Relaxed structures: I-4 Ni3P(110) on Fm-3m Au(100)

1 cell of Ni3P(110) on 3 of Au(100), with [001] along [001]; the film is strained by −1.4% and −4.8% in the plane and +3.9% along its normal. The learned potential PET-MAD placed the film on the substrate, for up to three pairs of terminations. DFT then relaxed up to 6 Å on each side of the interface, with the rest of the substrate held and the rest of the film rigid, and the same atoms of each slab alone.

The strained slab of I-4 Ni3P(110) alone (24 Ni and 8 P atoms), relaxed in r2SCAN+rVV10:
32
Lattice="2.9074 2.9074 0 -5.8147 2.9074 0 0 0 25.6" pbc="T T F"
Ni -0.568 1.625 7.147
Ni -1.628 3.989 7.156
P 0.424 3.575 7.267
Ni 1.881 1.996 7.521
P -4.967 3.046 7.861
Ni -2.922 2.522 8.353
Ni -1.114 0.718 9.338
Ni -0.563 3.031 9.296
Ni -2.222 4.658 9.716
Ni -4.563 4.116 9.856
Ni -2.679 2.296 10.727
P 0.685 3.086 11.082
P -4.578 2.746 11.634
Ni -0.449 1.319 11.75
Ni -1.197 3.613 12.127
Ni -3.556 4.63 12.103
Ni -3.106 2.598 13.492
Ni 0.847 3.139 13.468
Ni 0.426 0.442 13.832
P -1.05 2.131 13.915
P -3.633 4.496 14.492
Ni -1.514 4.022 14.839
Ni 0.31 2.144 15.702
Ni -2.04 1.563 15.826
Ni -3.658 3.222 16.238
Ni -3.079 5.593 16.239
Ni -1.267 3.772 17.198
P -0.738 1.713 17.673
Ni 1.097 2.77 18.075
P -3.123 4.22 18.252
Ni -2.701 2.168 18.382
Ni -5.059 3.221 18.423
